Relaxed point defects in Al2HfO5 (Cmcm)

Each is one defect in a periodic cell, named by the atoms that it adds and removes. Nearby atoms may have rearranged, and its site needn't be the most stable one. Unless it was free, the lattice is the bulk crystal's, which may come from another functional.

One interstitial Cu atom (Al20CuHf10O50, charge +1), loosely relaxed in r2SCAN:
81
Lattice="0 -9.5151 0 0 0 10.2164 -9.086 -4.7576 0" pbc="T T T"
Al -7.27 -8.234 0.422
Al -3.653 -8.197 0.505
Al -0.1 -8.128 0.491
Al -5.347 -3.37 0.481
Al -1.798 -3.444 0.498
O -7.266 -12.494 0.577
O -1.872 -7.681 0.633
O -3.575 -2.92 0.641
O -9.06 -7.674 0.652
O -5.483 -7.674 0.651
O -7.268 -9.913 1.089
O -3.624 -9.878 1.182
O -5.411 -5.118 1.18
O -1.824 -5.123 1.172
O -0.036 -0.362 1.185
Cu -7.266 -4.952 1.329
O -5.445 -12.117 2.415
O -0.005 -7.359 2.393
Hf -7.268 -11.284 2.504
Hf -3.625 -11.288 2.578
O -3.631 -7.397 2.563
Hf -9.081 -6.615 2.617
Hf -5.46 -6.616 2.611
Hf -1.823 -6.528 2.57
O -1.821 -2.643 2.579
O -7.27 -7.49 2.718
O -7.271 -9.913 3.922
O -3.642 -9.911 3.989
O -5.451 -5.157 3.957
O -1.81 -5.153 3.984
O 0.001 -0.401 3.965
O -7.274 -12.481 4.403
O -5.423 -7.718 4.493
O -1.778 -7.712 4.477
O -3.672 -2.954 4.479
O -0.022 -2.962 4.497
Al -7.267 -8.216 4.584
Al -3.607 -8.226 4.646
Al -1.841 -3.465 4.641
Al -9.069 -13.005 4.673
Al -5.472 -3.485 4.661
Al -7.271 -10.8 5.532
Al -3.65 -10.832 5.636
Al -5.441 -6.069 5.6
Al -1.801 -6.072 5.63
Al -0.007 -1.316 5.609
O -7.264 -6.578 5.74
O -3.627 -6.575 5.75
O -1.821 -1.818 5.746
O -9.041 -11.345 5.766
O -5.502 -11.345 5.757
O -7.265 -9.133 6.23
O -9.058 -13.905 6.293
O -3.632 -9.136 6.284
O -5.483 -4.389 6.284
O -1.82 -4.379 6.279
Hf -7.271 -7.726 7.617
O -1.814 -6.882 7.618
O -3.64 -2.128 7.59
Hf -3.624 -7.73 7.666
Hf -0.002 -7.723 7.685
O -5.449 -6.878 7.7
Hf -5.451 -2.97 7.673
Hf -1.824 -2.971 7.659
O -0.002 -2.118 7.688
O -7.266 -11.655 7.809
O -7.267 -9.118 9.02
O -3.642 -9.11 9.084
O -0.051 -9.11 9.1
O -5.397 -4.352 9.094
O -1.816 -4.352 9.078
O -5.406 -11.307 9.589
Al -7.268 -10.826 9.645
O -7.271 -6.53 9.559
O -3.638 -6.55 9.575
O -0.038 -6.539 9.588
O -1.818 -1.791 9.569
Al -5.423 -6.066 9.658
Al -0.03 -1.307 9.664
Al -3.61 -10.778 9.768
Al -1.841 -6.026 9.75

One interstitial Cu atom (Al20CuHf10O50, charge +3), loosely relaxed in r2SCAN:
81
Lattice="0 -9.5151 0 0 0 10.2164 -9.086 -4.7576 0" pbc="T T T"
Al -7.323 -8.211 0.352
Al -0.033 -8.228 0.409
Al -5.429 -3.415 0.448
Al -1.805 -3.454 0.48
O -7.281 -12.434 0.635
Al -3.617 -8.207 0.574
O -9.038 -7.704 0.61
O -1.809 -7.697 0.576
O -3.639 -2.943 0.619
O -5.558 -8.022 1.021
O -5.513 -5.142 1.031
O -9.055 -5.136 1.09
O -1.776 -5.143 1.116
O -3.623 -9.915 1.205
O -7.194 -9.88 1.262
O -3.64 -7.251 2.4
Hf -7.317 -11.554 2.547
Cu -6.04 -9.094 2.523
Hf -1.818 -6.501 2.521
O -1.791 -2.673 2.481
Hf -0.035 -1.713 2.528
O -5.443 -12.225 2.563
Hf -3.595 -11.376 2.556
O -0.058 -7.47 2.592
Hf -5.439 -6.338 2.556
O -7.287 -7.179 2.755
O -7.178 -9.869 3.788
O -3.54 -9.94 3.936
O -1.837 -5.125 3.937
O -0.047 -0.36 3.952
O -5.429 -8.055 4.056
O -5.433 -5.144 4.078
O -7.279 -12.424 4.475
O -1.866 -7.68 4.475
O -3.614 -2.941 4.481
O -0.032 -2.932 4.495
Al -3.61 -8.271 4.616
Al -0.064 -8.199 4.618
Al -7.337 -8.123 4.587
Al -5.418 -3.408 4.65
Al -1.816 -3.465 4.657
Al -1.878 -6.049 5.536
Al -3.592 -10.816 5.594
Al -0.02 -1.278 5.563
O -5.445 -11.268 5.715
Al -7.275 -10.842 5.667
O -7.173 -6.592 5.7
O -3.757 -6.631 5.685
O -0.035 -6.55 5.722
Al -5.442 -5.892 5.805
O -1.798 -1.811 5.778
O -7.284 -9.116 6.156
O -9.073 -13.876 6.25
O -3.672 -9.134 6.26
O -1.879 -4.398 6.273
O -5.45 -4.231 6.314
O -7.295 -11.551 7.618
Hf -7.251 -7.754 7.61
Hf -0.028 -7.712 7.637
O -5.457 -6.77 7.63
Hf -5.423 -12.313 7.655
Hf -3.668 -7.777 7.693
O -9.033 -6.912 7.713
Hf -1.811 -2.977 7.669
O -3.592 -2.054 7.668
O -1.88 -6.916 7.764
O -9.027 -13.892 9.006
O -7.258 -9.164 9.039
O -5.463 -4.236 8.999
O -3.695 -9.12 9.12
O -1.869 -4.383 9.053
Al -5.463 -5.892 9.525
O -9.063 -11.315 9.564
O -5.461 -11.275 9.589
Al -7.267 -10.863 9.625
O -7.149 -6.63 9.57
O -1.797 -1.81 9.586
O -3.796 -6.627 9.661
Al -9.072 -6.066 9.675
Al -1.84 -6.075 9.697
Al -3.604 -10.805 9.755

One interstitial Cu atom (Al20CuHf10O50, charge -1), loosely relaxed in r2SCAN:
81
Lattice="0 -9.5151 0 0 0 10.2164 -9.086 -4.7576 0" pbc="T T T"
Al -9.039 -12.914 0.52
Al -7.397 -8.161 0.534
Al -3.536 -8.179 0.475
Al -5.463 -3.482 0.481
Al -1.894 -3.405 0.509
O -7.201 -12.41 0.65
O -1.774 -7.627 0.576
O -0.092 -2.87 0.558
O -5.426 -7.812 0.69
O -3.726 -2.893 0.651
O -3.286 -9.856 1.134
O -5.443 -5.181 1.146
O -1.862 -5.109 1.114
O -0.009 -0.346 1.112
O -7.664 -9.858 1.155
Cu -5.454 -9.567 1.759
O -7.321 -7.323 2.365
O -9.06 -12.113 2.474
O -3.61 -7.348 2.539
Hf -1.774 -6.505 2.506
O -1.865 -2.606 2.488
Hf -0.072 -1.746 2.498
Hf -3.806 -11.26 2.612
Hf -7.119 -11.248 2.624
Hf -5.466 -6.571 2.568
O -5.464 -2.923 2.782
O -1.81 -5.104 3.912
O 0 -0.346 3.91
O -3.499 -9.909 4.028
O -5.49 -5.227 4.007
O -7.417 -9.908 4.058
O -9.07 -7.668 4.413
O -1.817 -7.669 4.43
O -7.318 -12.456 4.53
O -5.491 -7.742 4.497
O -3.604 -2.943 4.522
Al -3.617 -8.225 4.628
Al -0.017 -8.181 4.601
Al -5.465 -3.489 4.588
Al -1.81 -3.422 4.588
Al -7.309 -8.255 4.724
Al -9.083 -6.012 5.508
Al -1.832 -6.018 5.516
Al -3.614 -10.839 5.645
Al -5.469 -6.08 5.641
O -5.461 -11.305 5.714
Al -7.307 -10.852 5.667
O -3.622 -6.569 5.742
O -7.316 -6.577 5.785
O -0.079 -6.557 5.772
O -1.743 -1.803 5.758
O -0.04 -9.123 6.243
O -1.79 -4.361 6.235
O -7.31 -9.136 6.347
O -3.623 -9.118 6.289
O -5.46 -4.376 6.262
O -7.288 -11.668 7.503
O -3.632 -2.143 7.489
O -5.46 -6.858 7.617
Hf -1.815 -2.957 7.648
Hf -5.458 -2.938 7.626
Hf -7.278 -7.713 7.717
Hf -3.643 -7.718 7.669
Hf -0.023 -7.717 7.654
O -9.083 -6.887 7.833
O -1.842 -6.882 7.793
O -9.047 -13.857 9.058
O -7.228 -9.101 9.109
O -3.683 -9.109 9.063
O -5.46 -4.348 9.054
O -1.888 -4.344 9.051
O -9.041 -11.308 9.523
O -5.463 -11.262 9.486
O -1.903 -1.795 9.516
O -7.23 -6.558 9.618
O -3.68 -6.56 9.593
Al -5.453 -6.032 9.724
Al -1.81 -6.036 9.679
Al -0.042 -1.281 9.679
Al -7.291 -10.762 9.814
Al -3.641 -10.765 9.794

One interstitial Cu atom (Al20CuHf10O50, charge -3), loosely relaxed in r2SCAN:
81
Lattice="0 -9.5151 0 0 0 10.2164 -9.086 -4.7576 0" pbc="T T T"
Al -7.358 -8.215 0.435
Al -5.464 -3.493 0.423
Al -9.039 -12.898 0.525
Al -3.545 -8.148 0.538
O -7.186 -12.427 0.631
O -1.772 -7.647 0.587
Al -1.881 -3.37 0.564
O -0.034 -2.876 0.569
O -5.494 -7.861 0.726
O -3.738 -2.89 0.68
O -7.591 -9.893 1.069
O -5.466 -5.196 1.085
O -9.06 -5.109 1.138
O -1.835 -5.09 1.141
O -3.287 -9.849 1.202
Cu -5.466 -9.584 1.803
O -9.056 -12.086 2.394
O -3.611 -7.298 2.38
O -1.854 -2.608 2.43
O -7.321 -7.353 2.543
Hf -5.466 -6.567 2.543
Hf -1.771 -6.507 2.529
Hf -0.056 -1.76 2.504
Hf -7.126 -11.271 2.592
Hf -3.802 -11.265 2.642
O -5.468 -2.925 2.808
O -0.028 -0.351 3.898
O -7.477 -9.934 4.027
O -3.469 -9.92 4.049
O -5.438 -5.241 4.017
O -1.828 -5.124 3.986
O -1.832 -7.731 4.355
O -0.025 -2.919 4.42
O -7.354 -12.465 4.486
O -5.438 -7.761 4.459
O -3.594 -2.943 4.531
Al -7.292 -8.246 4.615
Al -0.034 -8.202 4.644
Al -5.494 -3.501 4.589
Al -1.813 -3.425 4.64
Al -3.621 -8.254 4.711
Al -9.064 -6.022 5.5
O -5.506 -11.342 5.67
Al -7.363 -10.864 5.688
Al -3.644 -10.853 5.663
O -7.292 -6.607 5.718
Al -5.419 -6.107 5.694
Al -1.844 -5.983 5.666
O -3.587 -6.61 5.757
O -0.117 -6.601 5.776
O -1.74 -1.76 5.772
O -8.953 -13.911 6.216
O -3.847 -9.163 6.287
O -7.312 -9.122 6.268
O -5.478 -4.377 6.25
O -1.774 -4.285 6.275
O -3.659 -2.142 7.446
O -7.322 -11.612 7.565
Hf -7.225 -7.7 7.648
O -5.444 -6.804 7.62
Hf -5.517 -2.91 7.599
Hf -3.357 -7.873 7.702
Hf -0.325 -7.839 7.668
Hf -1.818 -2.868 7.689
O -9.048 -6.869 7.84
O -1.858 -6.461 7.792
O -7.244 -9.119 9.023
O -5.436 -4.343 9.012
O -8.939 -13.861 9.109
O -1.902 -4.233 9.124
O -3.766 -9.118 9.162
O -9.084 -11.324 9.538
O -5.443 -11.289 9.479
O -7.205 -6.586 9.6
O -3.664 -6.58 9.629
Al -5.422 -6.05 9.591
O -1.893 -1.741 9.571
Al -7.319 -10.817 9.661
Al -9.075 -6.031 9.687
Al -1.818 -5.969 9.658
Al -3.653 -10.751 9.869

One interstitial Cu atom (Al20CuHf10O50, charge -2, atomic moments summing to 0.6 μB), loosely relaxed in r2SCAN:
81
Lattice="0 -9.5151 0 0 0 10.2164 -9.086 -4.7576 0" pbc="T T T"
Al -9.027 -12.907 0.514
Al -3.532 -8.159 0.492
Al -7.406 -8.142 0.532
Al -5.463 -3.502 0.521
Al -1.907 -3.4 0.509
O -0.116 -2.862 0.538
O -7.198 -12.411 0.641
O -5.434 -7.771 0.594
O -1.751 -7.619 0.556
O -3.728 -2.893 0.643
O -1.84 -5.103 1.1
O -0.031 -0.337 1.099
O -7.676 -9.838 1.168
O -3.267 -9.837 1.151
O -5.445 -5.199 1.166
Cu -5.465 -9.449 1.911
O -7.368 -7.294 2.316
O -9.038 -12.116 2.475
O -3.565 -7.328 2.472
Hf -1.748 -6.5 2.492
O -1.883 -2.615 2.484
Hf -0.094 -1.734 2.484
Hf -7.076 -11.218 2.611
Hf -3.852 -11.224 2.598
Hf -5.469 -6.671 2.576
O -5.463 -2.951 2.802
O -1.809 -5.102 3.901
O -0.005 -0.342 3.902
O -5.487 -5.273 4.024
O -7.471 -9.916 4.087
O -3.441 -9.917 4.058
O -9.074 -7.663 4.398
O -1.815 -7.665 4.415
O -7.313 -12.468 4.534
O -3.609 -2.952 4.528
Al -0.008 -8.175 4.581
O -5.485 -7.758 4.574
Al -5.463 -3.525 4.578
Al -1.82 -3.416 4.566
Al -7.319 -8.27 4.743
Al -3.606 -8.245 4.657
Al -1.827 -6.015 5.5
Al -0.001 -1.254 5.496
Al -3.615 -10.857 5.647
O -5.46 -11.302 5.71
Al -7.306 -10.868 5.666
Al -5.468 -6.102 5.652
O -7.335 -6.586 5.795
O -3.599 -6.58 5.754
O -0.09 -6.564 5.77
O -1.734 -1.809 5.754
O -0.048 -9.124 6.232
O -1.784 -4.363 6.224
O -3.609 -9.132 6.316
O -5.457 -4.393 6.267
O -7.321 -9.147 6.367
O -3.634 -2.17 7.448
O -7.286 -11.696 7.458
Hf -0.016 -7.717 7.646
O -5.459 -6.873 7.592
Hf -5.459 -2.951 7.632
Hf -1.82 -2.958 7.64
Hf -7.285 -7.708 7.727
Hf -3.637 -7.715 7.686
O -1.831 -6.882 7.809
O -0.009 -2.127 7.838
O -9.049 -13.856 9.049
O -1.887 -4.341 9.043
O -7.234 -9.094 9.116
O -3.681 -9.1 9.081
O -5.459 -4.354 9.071
O -5.462 -11.251 9.432
O -9.011 -11.297 9.511
O -1.929 -1.779 9.5
O -7.253 -6.541 9.602
O -3.66 -6.543 9.583
Al -1.794 -6.033 9.669
Al -0.061 -1.278 9.668
Al -7.259 -10.746 9.847
Al -3.669 -10.75 9.829
Al -5.453 -6.047 9.768

One interstitial Cu atom (Al20CuHf10O50, atomic moments summing to 0.7 μB), loosely relaxed in r2SCAN:
81
Lattice="0 -9.5151 0 0 0 10.2164 -9.086 -4.7576 0" pbc="T T T"
Al -7.268 -8.265 0.437
Al -3.682 -8.189 0.51
Al -0.093 -8.158 0.481
Al -5.359 -3.399 0.481
Al -1.769 -3.431 0.511
O -7.269 -12.559 0.64
O -9.01 -7.677 0.649
O -1.872 -7.673 0.577
O -3.579 -2.915 0.578
O -5.526 -7.677 0.65
O -7.268 -9.948 1.112
O -3.638 -9.89 1.127
O -1.814 -5.133 1.127
O -5.304 -5.115 1.157
O -0.148 -0.36 1.153
Cu -7.27 -4.88 1.636
O -5.43 -12.121 2.415
O -0.022 -7.366 2.414
Hf -7.27 -11.32 2.537
Hf -3.597 -11.291 2.515
O -3.663 -7.379 2.469
Hf -1.853 -6.533 2.515
O -1.787 -2.62 2.466
Hf -8.979 -6.598 2.625
Hf -5.557 -6.597 2.626
O -7.268 -7.673 2.773
O -3.632 -9.9 3.93
O -1.818 -5.141 3.93
O -7.268 -9.989 3.984
O -5.374 -5.183 4.004
O -0.077 -0.426 4.004
O -1.799 -7.71 4.421
O -3.651 -2.953 4.421
O -7.269 -12.523 4.454
O -5.403 -7.735 4.509
O -0.047 -2.977 4.508
Al -7.268 -8.267 4.594
Al -3.607 -8.227 4.629
Al -1.843 -3.469 4.63
Al -0.013 -8.269 4.665
Al -5.439 -3.511 4.665
Al -3.645 -10.813 5.545
Al -1.805 -6.055 5.544
Al -7.268 -10.853 5.613
Al -5.426 -6.109 5.646
Al -0.025 -1.35 5.645
O -7.269 -6.589 5.703
O -5.441 -11.361 5.752
O -3.572 -6.591 5.75
O -0.01 -6.603 5.752
O -1.877 -1.834 5.751
O -7.268 -9.158 6.25
O -3.602 -9.152 6.26
O -0.016 -9.154 6.296
O -5.437 -4.398 6.296
O -1.848 -4.394 6.26
O -5.445 -6.907 7.529
O -0.005 -2.148 7.537
Hf -7.268 -7.724 7.61
O -7.268 -11.643 7.659
Hf -3.63 -7.739 7.659
Hf -0.003 -7.735 7.677
Hf -5.447 -2.979 7.677
Hf -1.82 -2.982 7.659
O -1.813 -6.896 7.766
O -3.638 -2.139 7.764
O -7.268 -9.126 9.026
O -9.081 -13.878 9.076
O -3.685 -9.117 9.066
O -5.455 -4.364 9.077
O -1.767 -4.359 9.066
O -7.267 -6.527 9.499
O -9.066 -11.326 9.592
O -5.472 -11.326 9.592
O -3.69 -6.559 9.551
O -1.762 -1.801 9.551
Al -7.269 -10.817 9.678
Al -3.611 -10.812 9.69
Al -1.84 -6.054 9.689
Al -5.449 -6.035 9.756
Al -0.002 -1.279 9.751

One interstitial Cu atom (Al20CuHf10O50, charge +2, atomic moments summing to 0.9 μB), loosely relaxed in r2SCAN:
81
Lattice="0 -9.5151 0 0 0 10.2164 -9.086 -4.7576 0" pbc="T T T"
Al -3.625 -8.23 0.439
Al -1.826 -3.47 0.444
Al -7.268 -8.206 0.539
Al -0.112 -8.135 0.47
Al -5.338 -3.376 0.469
O -5.407 -7.68 0.632
O -1.864 -7.69 0.638
O -3.588 -2.932 0.638
O -0.043 -2.922 0.63
O -7.268 -12.635 0.693
Cu -7.268 -5.061 0.998
O -7.268 -9.946 1.09
O -3.618 -9.891 1.148
O -5.41 -5.129 1.136
O -1.834 -5.134 1.149
O -0.041 -0.372 1.136
O -7.268 -7.364 2.416
O -5.447 -12.127 2.46
Hf -7.269 -11.289 2.533
O -0.005 -7.37 2.461
Hf -3.643 -11.275 2.565
O -3.595 -7.414 2.645
Hf -5.389 -6.63 2.584
Hf -1.808 -6.517 2.566
O -1.855 -2.657 2.636
Hf -0.062 -1.873 2.583
O -7.269 -9.881 3.925
O -9.066 -5.143 3.9
O -5.471 -5.143 3.901
O -3.643 -9.904 3.968
O -1.808 -5.145 3.968
O -7.268 -12.463 4.405
O -9.055 -7.706 4.438
O -5.484 -7.706 4.439
O -1.782 -7.699 4.495
O -3.669 -2.941 4.494
Al -9.071 -12.976 4.617
Al -3.608 -8.215 4.607
Al -5.466 -3.461 4.618
Al -1.843 -3.458 4.61
Al -7.269 -8.23 4.654
Al -7.269 -10.802 5.54
Al -9.078 -6.036 5.532
Al -5.46 -6.037 5.533
Al -3.65 -10.824 5.614
Al -1.801 -6.067 5.613
O -9.038 -11.329 5.749
O -5.499 -11.329 5.749
O -3.669 -6.573 5.734
O -1.781 -1.815 5.734
O -7.269 -6.575 5.755
O -9.039 -13.897 6.245
O -5.498 -4.383 6.246
O -7.27 -9.131 6.27
O -3.648 -9.127 6.251
O -1.805 -4.37 6.253
Hf -9.075 -12.49 7.641
Hf -7.268 -7.724 7.638
Hf -3.623 -7.728 7.633
O -1.799 -6.891 7.599
Hf -5.461 -2.976 7.642
Hf -1.828 -2.971 7.635
O -3.651 -2.134 7.597
O -7.268 -11.62 7.789
O -9.075 -6.884 7.805
O -5.462 -6.884 7.803
O -3.643 -9.128 9.035
O -1.809 -4.369 9.038
O -0.059 -9.112 9.074
O -7.268 -9.043 9.079
O -5.392 -4.355 9.075
O -3.583 -6.559 9.542
O -1.869 -1.801 9.543
O -9.081 -11.322 9.604
O -5.457 -11.321 9.604
Al -7.269 -10.757 9.607
Al -5.347 -6.09 9.604
Al -0.104 -1.332 9.604
Al -3.637 -10.792 9.729
O -7.267 -6.452 9.724
Al -1.814 -6.034 9.729

One interstitial C atom (Al20CHf10O50, charge +2), loosely relaxed in r2SCAN:
81
Lattice="0 -9.5151 0 0 0 10.2164 -9.086 -4.7576 0" pbc="T T T"
Al -1.922 -3.467 0.368
Al -9.031 -12.909 0.495
Al -7.487 -8.064 0.485
Al -5.437 -3.462 0.473
Al -3.484 -8.249 0.587
O -1.752 -7.653 0.576
O -0.151 -2.895 0.581
O -7.177 -12.331 0.652
O -3.69 -2.914 0.694
O -5.483 -8.543 0.969
O -5.472 -5.193 1.078
O -1.827 -5.111 1.081
O -0.017 -0.346 1.09
O -3.279 -9.926 1.209
O -7.249 -9.708 1.349
C -5.917 -9.63 1.536
O -7.266 -7.216 2.219
O -3.674 -7.297 2.31
O -9.064 -12.09 2.473
Hf -1.818 -6.503 2.478
Hf -0.047 -1.719 2.506
Hf -3.687 -11.261 2.624
Hf -5.46 -6.437 2.603
Hf -7.203 -11.398 2.679
O -1.853 -2.556 2.724
O -5.436 -12.329 2.753
O -9.044 -5.077 3.899
O -1.843 -5.095 3.865
O -7.298 -9.91 4.005
O -3.667 -9.872 4.015
O -5.463 -5.16 4.03
O -8.973 -7.666 4.378
O -1.871 -7.668 4.385
O -7.331 -12.451 4.506
O -5.482 -7.698 4.469
Al -1.782 -3.387 4.529
Al -0.064 -8.186 4.627
Al -5.428 -3.44 4.626
O -3.62 -2.914 4.56
Al -7.265 -8.253 4.743
Al -3.652 -8.227 4.724
Al -9.043 -6.006 5.485
Al -1.855 -5.99 5.458
Al -7.321 -10.817 5.638
Al -3.604 -10.837 5.645
O -5.511 -11.294 5.73
Al -5.455 -6.044 5.686
O -1.697 -1.798 5.718
O -7.29 -6.574 5.832
O -3.618 -6.575 5.784
O -0.085 -6.569 5.765
O -0.045 -9.12 6.244
O -1.741 -4.356 6.18
O -3.62 -9.134 6.328
O -5.474 -4.342 6.279
O -7.302 -9.142 6.352
O -3.598 -2.132 7.431
Hf -1.794 -2.976 7.59
Hf -5.422 -2.88 7.59
O -7.295 -11.603 7.683
Hf -3.655 -7.756 7.74
Hf -7.271 -7.716 7.721
Hf -0.044 -7.731 7.655
O -5.453 -6.802 7.655
O -9.061 -6.908 7.912
O -1.863 -6.934 7.927
O -8.999 -13.857 9.05
O -1.968 -4.396 8.986
O -5.431 -4.25 9.027
O -3.673 -9.132 9.139
O -7.309 -9.117 9.178
O -5.403 -11.238 9.51
Al -7.251 -10.884 9.48
Al -5.449 -5.903 9.548
O -1.916 -1.824 9.495
O -9.03 -11.282 9.581
O -3.83 -6.689 9.717
O -7.124 -6.618 9.65
Al -1.805 -6.076 9.679
Al -0.114 -1.265 9.664
Al -3.61 -10.776 9.824

One interstitial C atom (Al20CHf10O50, charge +4), loosely relaxed in r2SCAN:
81
Lattice="0 -9.5151 0 0 0 10.2164 -9.086 -4.7576 0" pbc="T T T"
Al -7.246 -8.284 0.352
Al -3.66 -8.281 0.356
Al -5.454 -3.473 0.449
Al -0.094 -8.233 0.457
Al -1.728 -3.468 0.476
O -7.313 -12.499 0.583
O -3.601 -2.98 0.579
O -8.989 -7.702 0.679
O -5.454 -7.739 0.676
O -1.911 -7.705 0.685
O -7.325 -9.941 1.098
O -3.592 -9.937 1.104
O -5.455 -5.16 1.082
O -9.052 -5.128 1.165
O -1.852 -5.131 1.169
O -5.452 -12.287 2.411
Hf -7.271 -11.452 2.377
Hf -3.634 -1.935 2.38
Hf -5.452 -6.423 2.516
O -1.805 -2.626 2.522
O -0.015 -7.38 2.569
Hf -9.085 -6.504 2.57
Hf -1.826 -6.503 2.577
O -7.236 -7.295 2.852
O -3.673 -7.292 2.856
O -6.583 -9.811 3.622
O -4.286 -9.799 3.655
C -5.444 -9.314 3.871
O -5.455 -5.178 4.037
O -1.818 -5.117 3.979
O -0.007 -0.362 3.973
O -7.21 -12.292 4.438
O -5.456 -8.14 4.434
O -3.689 -2.78 4.434
O -1.736 -7.683 4.495
O -0.089 -2.925 4.487
Al -9.036 -12.937 4.613
Al -7.438 -8.022 4.603
Al -3.469 -8.028 4.608
Al -5.451 -3.43 4.611
Al -1.872 -3.428 4.634
Al -1.781 -6.031 5.641
Al -0.043 -1.27 5.637
O -7.18 -6.568 5.682
O -3.727 -6.568 5.686
O -9.052 -11.294 5.754
Al -5.453 -5.892 5.799
O -1.856 -1.781 5.755
O -5.451 -11.222 5.885
Al -7.276 -10.913 5.878
Al -3.63 -10.909 5.882
O -7.343 -9.137 6.044
O -3.562 -9.135 6.059
O -8.982 -13.862 6.249
O -1.923 -4.35 6.261
O -5.45 -4.226 6.272
O -9.049 -6.919 7.461
O -1.858 -6.915 7.469
Hf -7.267 -7.764 7.579
Hf -3.639 -7.761 7.585
O -5.454 -6.86 7.561
O -7.31 -11.625 7.681
Hf -0.063 -7.766 7.669
Hf -1.762 -3.007 7.681
Hf -5.451 -2.924 7.742
O -3.597 -2.108 7.688
O -7.259 -9.186 8.955
O -3.648 -9.183 8.962
O -5.454 -4.389 9.03
O -0.07 -9.165 9.055
O -1.749 -4.402 9.066
O -7.252 -6.622 9.482
O -3.654 -6.621 9.49
O -5.457 -11.344 9.598
O -0.081 -6.615 9.57
O -1.74 -1.853 9.575
Al -7.329 -10.855 9.663
Al -3.582 -10.853 9.668
Al -5.455 -6.074 9.662
Al -9.04 -6.054 9.782
Al -1.865 -6.051 9.782

One interstitial C atom (Al20CHf10O50), loosely relaxed in r2SCAN:
81
Lattice="0 -9.5151 0 0 0 10.2164 -9.086 -4.7576 0" pbc="T T T"
Al -7.268 -8.231 0.386
Al -9.063 -12.857 0.47
O -7.267 -12.365 0.549
Al -5.474 -3.343 0.468
Al -3.677 -8.147 0.56
O -1.807 -7.705 0.614
O -8.989 -7.645 0.614
O -5.547 -7.646 0.616
Al -1.774 -3.39 0.558
O -3.645 -2.95 0.617
O -8.548 -5.075 1.048
O -5.985 -5.078 1.045
O -7.267 -9.88 1.147
O -3.669 -9.876 1.156
O -1.783 -5.118 1.156
C -7.268 -5.364 1.714
O -1.73 -2.514 2.348
O -5.438 -12.15 2.438
O -0.014 -7.391 2.428
O -3.719 -7.279 2.353
Hf -7.27 -11.325 2.538
Hf -3.584 -11.297 2.523
Hf -1.866 -6.538 2.523
Hf -8.844 -6.607 2.587
Hf -5.695 -6.608 2.587
O -7.269 -7.777 2.921
O -3.631 -9.895 3.949
O -1.82 -5.136 3.949
O -7.269 -10.045 4.02
O -5.308 -5.191 3.971
O -0.142 -0.432 3.971
O -1.841 -7.711 4.402
O -3.607 -2.954 4.403
O -7.27 -12.552 4.472
O -5.392 -7.73 4.527
O -0.059 -2.973 4.528
Al -7.268 -8.33 4.636
Al -0.022 -8.279 4.63
Al -5.429 -3.521 4.627
Al -3.624 -8.238 4.68
Al -1.827 -3.48 4.684
Al -7.269 -10.916 5.634
Al -3.631 -10.815 5.554
Al -5.403 -6.093 5.59
Al -1.819 -6.058 5.554
Al -0.047 -1.334 5.59
O -5.409 -11.38 5.735
O -7.269 -6.599 5.733
O -0.042 -6.623 5.738
O -3.582 -6.595 5.785
O -1.867 -1.838 5.787
O -7.269 -9.198 6.269
O -3.606 -9.157 6.295
O -0.031 -9.163 6.282
O -5.421 -4.406 6.279
O -1.844 -4.4 6.296
O -7.268 -11.69 7.564
Hf -7.267 -7.724 7.591
Hf -3.613 -7.741 7.693
Hf -0.024 -7.731 7.661
O -5.427 -6.893 7.66
Hf -5.427 -2.974 7.657
Hf -1.838 -2.984 7.694
O -0.022 -2.135 7.661
O -1.823 -6.877 7.766
O -3.628 -2.118 7.764
O -7.267 -9.131 9.008
O -3.658 -9.092 9.104
O -0.088 -9.101 9.085
O -5.365 -4.343 9.082
O -1.794 -4.337 9.104
O -7.268 -6.545 9.378
O -9.077 -11.28 9.544
O -5.458 -11.28 9.542
O -3.677 -6.524 9.624
Al -9.035 -6.068 9.602
Al -5.501 -6.067 9.603
O -1.775 -1.768 9.621
Al -7.267 -10.779 9.728
Al -3.625 -10.79 9.715
Al -1.827 -6.035 9.716
